Relaxed structures: amorphous Hf33Al25La23Ti19 oxide

A learned potential made each cell by melting and quenching, and DFT then relaxed it at 0 K.

A cell of the glass, with its volume free (Al9Hf12La9O65Ti7), relaxed in r2SCAN+rVV10:
102
Lattice="11.0072 0 0 0 11.0072 0 0 0 11.0072" pbc="T T T"
Hf 4.806 0.85 0.033
O 6.657 1.612 0.287
O 10.712 3.859 0.328
Hf 8.164 7.816 0.332
O 5.265 9.884 0.25
O 8.437 5.725 0.466
Ti 0.629 5.42 0.555
O 2.992 2.02 0.748
O 3.693 7.59 0.763
O 1.531 10.418 0.923
Al 8.229 1.689 0.977
Al 5.198 8.407 1.255
O 9.315 8.956 1.434
La 0.448 1.5 1.454
O 2.11 5.709 1.642
O 8.002 3.299 1.777
O 6.793 7.968 1.911
O 4.942 3.677 2.075
Al 9.178 4.655 2.095
O 4.616 0.634 2.163
O 10.583 5.986 2.179
La 2.027 8.476 2.189
O 8.647 0.735 2.356
Hf 3.612 2.28 2.672
O 4.407 8.979 2.845
O 10.233 3.478 3.218
O 8.321 5.851 3.243
O 5.35 6.352 3.211
Hf 9.34 10.007 3.152
O 1.749 2.499 3.333
Al 7.035 7.103 3.425
O 10.99 0.296 3.51
Al 9.772 7.07 3.534
O 10.894 8.541 3.495
Ti 5.13 4.673 3.593
La 7.37 1.953 3.935
La 1.324 5.097 3.862
O 8.414 8.267 3.936
Hf 4.734 10.569 3.995
O 6.89 10.586 4.014
O 2.188 7.238 4.217
O 4.744 1.864 4.417
Hf 10.985 2.108 4.624
O 3.673 4.433 4.663
O 6.335 4.047 4.803
O 2.891 10.405 4.792
O 10.351 6.302 5.078
O 6.582 7.31 5.169
O 9.334 10.113 5.328
O 9.105 1.923 5.364
La 4.14 7.351 5.399
La 0.826 9.526 5.468
Hf 7.356 9.252 5.591
O 0.794 3.629 5.705
O 5.27 9.519 5.714
O 0.282 0.799 6.229
Hf 4.766 3.129 6.234
La 7.422 5.465 6.515
Ti 9.507 0.462 6.744
O 7.486 0.009 6.807
Ti 10.761 6.188 6.847
O 5.044 1.284 6.92
O 5.11 5.827 7.033
O 2.546 8.416 6.969
Al 1.595 3.962 7.203
O 1.481 5.741 7.205
O 8.18 8.102 7.157
O 6.494 3.297 7.266
O 3.178 3.273 7.53
O 10.948 7.834 7.585
La 3.926 10.366 7.568
O 9.547 5.305 7.832
Hf 6.804 1.419 8.015
O 10.048 10.207 7.995
O 8.92 1.681 8.131
O 5.335 8.661 8.356
Ti 1.716 7.755 8.484
Ti 9.191 8.683 8.506
O 0.796 3.324 8.585
O 7.104 5.761 8.892
Hf 5.311 6.697 8.878
O 3.249 6.896 9.094
O 5.878 0.112 9.202
O 1.65 9.361 9.236
Hf 10.14 2.586 9.509
Al 8.747 5.52 9.548
O 3.249 0.467 9.634
Hf 2.66 2.676 9.684
O 9.395 7.213 9.712
O 8.544 3.75 9.757
O 7.987 9.345 9.807
Al 6.184 9.42 9.758
O 4.721 2.624 9.851
O 0.948 1.368 10.046
Al 1.726 10.778 10.242
O 4.742 5.457 10.43
O 1.091 6.744 10.402
O 2.234 4.411 10.565
O 6.195 7.726 10.561
Ti 3.103 6.101 10.844
O 9.571 1.368 10.972
La 6.429 4.012 10.953

A cell of the glass, with its volume free (Al10Hf12La8O65Ti7), relaxed in r2SCAN+rVV10:
102
Lattice="10.8968 0 0 0 10.8968 0 0 0 10.8968" pbc="T T T"
O 2.736 0.881 0.331
O 3.136 7.62 0.508
O 5.496 0.287 0.636
O 5.622 8.592 0.678
O 5.881 3.191 0.8
La 10.188 8.967 0.886
O 7.859 0.62 1.025
O 9.287 6.457 1.205
Ti 6.973 9.866 1.206
O 4.219 5.407 1.265
O 6.614 6.056 1.278
La 2.841 2.903 1.404
La 3.698 9.989 1.379
Al 10.752 5.576 1.804
Al 5.748 4.595 2.025
O 1.533 4.864 2.169
Hf 2.726 6.522 2.195
Al 7.898 6.962 2.164
O 8.119 8.711 2.338
O 0.643 7.23 2.493
O 0.754 10.039 2.54
O 3.841 1.086 2.805
La 6.28 1.765 2.759
O 7.325 4.03 2.856
O 1.034 2.296 2.999
O 6.101 10.279 2.958
O 4.655 3.729 3.233
O 10.145 4.585 3.235
O 2.914 8.482 3.236
Al 1.12 8.535 3.658
Hf 0.295 0.625 3.776
O 3.85 6.208 3.808
O 8.229 6.487 3.826
Al 0.716 3.822 3.937
Al 8.504 4.748 3.937
O 9.216 0.843 4.091
Al 3.487 1.059 4.473
Al 5.792 9.943 4.626
O 5.428 8.27 4.829
O 1.794 4.863 4.943
O 0.079 9.453 4.923
O 1.897 0.413 5.024
Hf 3.944 4.481 4.993
Ti 3.729 7.73 4.99
O 6.811 2.236 5.129
O 3.103 2.593 5.206
O 6.048 5.103 5.19
O 1.71 7.619 5.178
La 8.72 8.379 5.174
O 4.787 0.292 5.332
O 0.138 2.745 5.381
Ti 8.058 0.996 5.473
O 7.281 10.251 5.544
O 8.681 4.209 5.687
Ti 6.629 3.875 6.245
O 10.427 6.528 6.185
O 3.324 9.254 6.21
O 3.749 6.309 6.398
Ti 1.525 9.377 6.4
Hf 1.715 1.912 6.627
Hf 1.494 6.103 6.634
Al 9.865 3.063 6.72
O 4.839 3.653 6.741
O 7.495 7.154 6.711
O 8.732 1.707 6.962
Hf 8.922 5.861 7.279
O 2.118 3.91 7.447
O 1.203 10.817 7.457
O 1.516 8.069 7.725
O 7.109 4.86 7.778
Hf 5.675 6.665 7.766
O 5.817 8.75 7.822
O 8.815 9.415 7.845
La 4.753 10.761 7.822
O 0.157 2.17 7.892
O 9.871 4.234 8.068
O 2.926 1.589 8.229
Hf 3.963 3.58 8.619
O 1.111 5.824 8.653
Ti 7.446 8.989 8.859
O 5.243 2.105 8.971
O 3.969 7.31 9
O 6.884 10.893 9.044
La 9.324 0.696 9.145
O 9.247 6.608 9.105
Hf 0.773 3.744 9.239
O 5.069 5.143 9.294
O 6.678 7.084 9.489
Ti 2.379 8.063 9.456
O 2.949 9.769 9.526
Hf 1.648 0.601 9.645
Al 10.824 6.403 9.793
O 8.142 2.638 9.926
O 2.638 3.778 10.103
O 0.093 10.373 10.152
La 7.976 4.882 10.346
Hf 6.477 1.642 10.425
O 0.512 2.132 10.373
O 0.758 7.732 10.478
O 8.144 9.235 10.61
O 10.767 4.94 10.827
Hf 5.001 6.81 10.797

A cell of the glass, with its volume free (Al8Hf12La8O62Ti7), relaxed in r2SCAN+rVV10:
97
Lattice="10.7459 0 0 0 10.7459 0 0 0 10.7459" pbc="T T T"
O 8.682 5.781 0.037
Ti 0.802 0.347 0.357
Hf 4.172 9.6 0.386
O 2.668 3.305 0.71
O 7.908 2.919 0.827
O 0.104 4.272 0.796
O 10.224 9.891 0.839
O 2.594 0.218 0.915
O 6.298 6.516 0.986
O 1.49 7.749 0.982
O 7.742 0.28 1.094
Al 3.617 1.785 1.206
La 9.876 7.458 1.238
Hf 7.401 4.885 1.516
O 3.677 5.789 1.534
O 5.008 0.669 1.686
O 0.307 1.48 1.665
Hf 1.156 3.318 2.096
O 5.863 3.545 2.084
O 4.025 8.648 2.079
Hf 6.749 1.707 2.248
Ti 9.131 10.44 2.289
O 8.381 8.816 2.49
O 9.16 5.479 2.617
Hf 2.482 7.035 2.559
O 3.04 2.261 2.886
O 1.646 5.153 3.005
La 6.199 7.886 3.04
O 8.397 1.134 3.321
O 0.226 7.266 3.298
O 6.761 5.597 3.554
O 10.538 10.225 3.587
La 4.393 4.259 3.727
O 10.689 3.481 3.765
Ti 10.507 5.353 3.795
La 3.76 0.027 3.969
O 4.032 6.734 4.013
O 2.257 8.698 4.031
O 5.827 1.849 4.178
Al 0.508 8.763 4.201
O 5.72 9.601 4.548
La 10.172 1.491 4.869
O 7.768 7.533 5.116
Ti 7.591 5.691 5.322
O 9.456 5.383 5.373
O 1.623 6.374 5.4
Ti 3.087 7.406 5.433
O 2.127 1.018 5.451
O 6.086 4.186 5.54
O 10.692 8.723 5.838
Ti 6.469 2.35 5.867
O 8.196 2.298 5.991
O 3.594 3.781 6.062
Al 8.983 8.374 6.113
Al 6.366 9.809 6.153
Al 2.356 2.565 6.291
O 3.492 9.063 6.325
O 8.17 9.961 6.405
O 0.65 3.057 6.577
O 5.718 0.663 6.652
O 4.191 6.536 6.651
O 7.011 5.717 7.096
La 0.357 6.005 7.23
O 10.378 0.569 7.259
Hf 5.098 4.858 7.343
La 1.683 10.173 7.4
O 9.243 7.362 7.503
O 6.07 8.723 7.492
O 2.936 1.893 7.861
O 5.916 2.952 7.906
Al 8.822 10.713 7.906
O 2.084 7.665 8.018
Hf 4.282 8.109 8.087
Hf 10.381 2.496 8.252
Hf 4.803 1.132 8.465
O 8.644 1.52 8.717
O 5.372 6.54 8.845
O 0.793 4.182 8.95
O 3.95 10.071 8.902
O 9.074 3.974 8.963
O 3.737 4.636 9.039
La 7.578 7.217 9.004
O 8.364 9.621 9.211
Hf 2.496 3.159 9.509
O 0.84 1.604 9.634
Hf 7.373 2.915 9.609
O 6.411 1.02 9.673
O 0.153 6.617 9.712
O 1.171 9.554 9.672
Ti 1.606 7.825 9.843
Al 10.177 4.933 10.105
O 4.036 1.864 10.177
O 3.591 7.777 10.156
O 6.237 4.435 10.283
Al 7.234 10.356 10.333
Hf 4.734 5.762 10.626
O 6.041 9.142 10.701

A cell of the glass, with its volume free (Al9Hf12La9O65Ti7), relaxed in r2SCAN+rVV10:
102
Lattice="11.0786 0 0 0 11.0786 0 0 0 11.0786" pbc="T T T"
Hf 6.728 10.654 0.034
Ti 0.12 1.535 0.056
O 4.812 2.554 0.056
La 2.814 10.126 0.098
Hf 9.657 4.505 0.329
O 4.204 7.671 0.327
O 9.766 0.267 0.355
O 7.092 8.501 0.379
O 7.285 1.467 0.547
O 1.299 8.433 0.451
Al 3.63 3.692 0.698
O 1.647 0.966 0.813
O 4.999 10.475 0.935
O 7.827 4.617 1.11
O 10.047 2.61 1.295
Hf 6.517 3.215 1.277
O 9.941 8.155 1.283
O 2.08 3.471 1.413
O 11.06 5.476 1.454
Al 8.325 8.594 1.676
O 7.856 10.306 1.848
Hf 8.848 1.039 2.065
O 4.685 4.009 2.13
Al 1.282 4.748 2.306
La 5.191 8.642 2.268
La 0.882 8.372 2.717
O 2.897 9.676 2.8
O 10.78 0.555 2.904
O 7.448 2.57 2.86
O 2.531 5.896 2.891
O 5.599 6.344 2.851
La 1.876 1.615 3.054
Al 4.213 5.388 3.185
O 7.813 7.802 3.265
O 1.157 3.935 3.921
Al 6.845 6.426 4.049
O 10.076 9.346 4.022
O 8.548 0.755 4.072
O 5.225 9.564 4.32
O 3.638 1.06 4.382
Ti 10.268 0.242 4.69
Hf 8.112 2.838 4.744
O 9.78 4.02 4.711
Al 8.629 8.61 4.65
O 7.583 5.037 4.79
O 0.866 7.117 4.752
Hf 3.401 10.196 4.847
O 4.013 5.499 4.96
O 1.395 9.679 5.014
O 0.83 1.226 5.182
Hf 1.944 5.475 5.205
O 6.148 7.279 5.421
Hf 0.183 3.085 5.733
O 9.459 7.43 5.667
Ti 0.087 8.589 5.734
O 7.681 9.566 5.683
O 6.628 2.267 5.837
O 9.593 1.752 5.867
Al 6.016 9.071 5.86
Hf 9.204 5.486 6.122
O 2.268 3.625 6.224
O 3.88 8.61 6.305
La 4.366 2.243 6.363
O 10.237 10.29 6.362
O 0.115 5.092 6.531
O 5.608 10.793 6.638
Hf 4.69 6.606 6.721
O 3.176 0.023 6.827
La 7.754 0.437 7.042
O 2.562 6.256 7.019
O 8.673 3.645 7.234
O 5.281 4.837 7.388
O 0.726 8.449 7.395
La 1.037 0.103 7.536
O 0.314 2.596 7.721
O 7.987 6.021 7.66
O 5.98 8.449 7.713
Hf 4.438 9.845 7.978
Ti 2.085 7.634 8.322
Hf 6.967 4.371 8.432
O 6.182 2.467 8.572
Ti 9.718 2.842 8.625
La 1.915 4.205 8.565
O 3.36 2.333 8.669
O 4.017 7.156 8.71
O 9.334 1.117 8.766
O 2.64 9.402 8.924
La 7.864 7.735 9.221
O 7.893 10.263 9.449
O 5.041 0.052 9.522
Al 4.834 1.858 9.504
O 1.176 6.683 9.475
O 0.403 0.261 9.743
O 10.105 8.915 9.673
O 8.515 3.753 9.768
Al 9.682 10.673 9.803
O 6.286 5.766 9.868
O 11.028 3.258 10.114
O 9.625 6.288 10.341
Ti 4.565 6.384 10.262
O 3.486 4.91 10.53
Ti 10.854 7.654 10.745

A cell of the glass, with its volume free (Al10Hf12La8O65Ti7), relaxed in r2SCAN+rVV10:
102
Lattice="11.0241 0 0 0 11.0241 0 0 0 11.0241" pbc="T T T"
O 9.23 0.507 0.038
O 0.263 9.937 0.05
Ti 0.559 0.765 0.207
O 8.119 7.492 0.31
O 2.28 0.373 0.582
O 4.944 2.081 0.568
O 5.692 4.754 0.605
Al 4.101 5.673 0.678
O 1.775 7.175 0.787
O 8.087 3.076 0.91
O 10.892 5.429 0.864
Hf 9.346 9.227 0.858
La 8.6 5.416 1.16
O 10.907 2.053 1.317
Ti 8.923 1.519 1.631
O 4.703 7.106 1.6
La 2.933 8.994 1.585
O 4.974 10.432 1.6
O 7.532 9.602 1.663
Hf 6.273 3.075 1.814
O 2.945 4.94 1.753
Hf 3.665 1.046 1.88
O 7.197 1.275 2.438
O 2.173 2.313 2.359
O 10.134 8.107 2.368
O 9.688 10.911 2.411
O 7.507 7.018 2.776
La 0.966 6.351 2.878
Al 0.488 2.367 3.043
O 6.794 4.534 3.073
Hf 6.351 10.278 3.123
O 4.681 2.43 3.212
Hf 3.079 3.798 3.346
O 9.64 2.422 3.388
Hf 5.641 6.641 3.381
O 3.165 10.869 3.372
O 9.683 5.75 3.568
O 1.874 8.312 3.61
Ti 8.974 7.433 3.66
O 1.109 3.887 4.012
O 5.586 8.53 4.036
O 0.637 0.946 4.114
O 4.093 5.448 4.117
Hf 9.707 0.448 4.354
O 7.967 10.345 4.413
O 5.71 0.428 4.791
La 8.374 4.112 4.812
La 1.86 10.177 5.038
Al 4.69 1.869 5.14
O 3.409 3.248 5.33
O 6.185 5.965 5.357
O 8.605 7.563 5.41
O 10.477 9.839 5.356
O 5.945 3.139 5.658
Ti 4.901 4.655 5.735
Al 7.185 0.185 5.835
O 8.443 1.57 5.762
Ti 1.338 3.994 6.064
O 1.959 5.611 6.233
O 10.58 4.388 6.275
O 3.616 0.89 6.445
La 5.955 7.948 6.739
Hf 9.335 8.892 6.734
O 0.607 1.344 6.918
O 7.57 9.741 6.874
O 6.359 1 7.225
O 7.922 4.434 7.183
O 4.533 5.014 7.459
O 3.701 7.488 7.564
Al 4.839 0.326 7.652
Hf 7.763 2.464 7.661
O 2.136 3.456 7.737
O 9.381 7.183 7.891
O 4.835 9.677 7.941
Hf 2.269 1.471 8.035
Hf 9.793 5.093 8.091
O 10.612 9.676 8.117
Al 10.472 1.557 8.227
Hf 2.685 5.851 8.208
O 8.895 0.779 8.307
O 9.653 3.08 8.462
O 2.168 10.212 8.491
Al 3.394 8.858 8.702
O 6.77 7.364 8.912
O 4.145 1.296 8.982
O 0.65 5.404 8.969
O 1.752 7.678 9.059
O 6.56 2.816 9.229
La 6.124 5.128 9.275
Ti 0.718 9.189 9.328
O 0.701 1.392 9.504
Al 8.569 7.429 9.556
O 8.626 5.513 9.721
Al 8.228 11.017 9.687
O 8.471 9.318 9.83
O 6.54 0.197 10.046
Al 5.532 1.611 10.023
O 3.692 5.639 9.979
O 10.423 7.757 10.309
O 3.845 8.837 10.394
Ti 0.634 6.437 10.611
La 6.07 8.936 10.816

A cell of the glass, with its volume free (Al9Hf12La9O65Ti7), relaxed in r2SCAN+rVV10:
102
Lattice="10.89 0 0 0 10.89 0 0 0 10.89" pbc="T T T"
O 2.908 1.012 0.29
O 9.283 8.67 0.367
O 7.31 3.356 0.472
Al 2.557 10.2 0.538
Hf 9.409 4.07 0.688
O 8.292 5.857 0.69
La 6.75 0.866 0.775
La 4.55 6.844 0.816
O 0.831 10.246 0.813
O 9.226 0.854 0.92
O 0.962 7.452 0.873
La 3.16 3.111 1.326
O 0.295 4.856 1.253
Ti 7.78 7.878 1.422
O 0.534 1.991 1.528
O 4.737 4.832 1.513
O 3.686 9.402 1.569
Hf 10.728 8.915 1.94
O 7.283 9.651 1.93
O 5.218 2.124 2.419
O 6.601 6.973 2.517
Ti 9.976 1.49 2.555
O 9.156 3.248 2.552
La 6.573 4.249 2.639
O 9.095 7.73 2.795
La 1.595 6.191 2.886
O 9.895 10.39 3.045
O 3.777 7.378 3.131
O 1.34 8.665 3.312
Al 8.162 10.211 3.394
O 2.469 0.52 3.464
O 2.268 3.825 3.489
Hf 3.171 9.491 3.497
O 7.996 1.063 3.688
Al 5.017 1.532 4.039
O 0.036 1.852 4.211
O 4.691 5.06 4.16
Ti 7.81 7.11 4.232
O 7.976 5.275 4.294
O 4.944 10.696 4.303
O 0.211 6.183 4.503
O 7.614 9.142 4.643
Ti 1.815 1.72 4.683
La 10.219 4.091 4.786
Ti 4.396 6.865 4.78
O 3.743 2.29 5.048
Ti 3.244 4.274 5.066
O 6.136 2.313 5.194
O 6.143 6.971 5.288
Al 7.786 1.679 5.359
O 3.799 8.716 5.366
O 2.889 6.068 5.66
O 8.754 7.236 5.827
Al 4.824 10.049 5.941
O 1.691 3.443 5.99
O 8.539 3.084 6.098
O 1.778 0.843 6.255
O 7.826 0.318 6.472
La 6.935 4.849 6.527
O 4.581 4.228 6.568
La 0.206 7.239 6.588
Hf 8.083 8.968 6.61
O 9.997 9.544 6.592
Al 4.722 2.404 6.683
O 10.103 5.147 6.926
O 6.008 9.334 7.012
O 4.7 0.566 7.078
O 10.679 1.985 7.421
O 1.655 9.215 7.432
Hf 0.397 10.795 7.459
Al 1.587 2.507 7.601
O 6.15 2.568 7.82
O 3.377 2.508 7.989
O 7.023 7.05 7.995
Hf 6.699 0.564 8.127
Hf 9.951 3.689 8.239
La 3.368 5.079 8.418
O 1.161 3.981 8.634
O 7.962 4.393 8.712
Al 2.535 8.417 8.698
O 7.8 9.65 8.73
O 1.587 6.919 8.784
O 4.126 7.592 8.839
O 9.513 7.637 8.752
Hf 5.902 8.49 8.882
O 1.546 1.107 8.966
Hf 3.657 0.896 9.286
O 10.348 10.502 9.285
O 5.53 4.93 9.494
Hf 8.195 6.281 9.534
O 5.406 10.498 9.514
O 7.522 1.491 9.619
Al 9.291 9.167 9.577
Ti 6.386 3.345 9.664
O 9.994 5.26 9.793
O 2.858 9.743 9.774
O 10.027 2.768 10.14
O 4.926 2.258 10.255
Hf 0.882 5.958 10.462
Hf 0.083 1.068 10.645
O 6.698 7.69 10.603
O 2.736 5.287 10.803
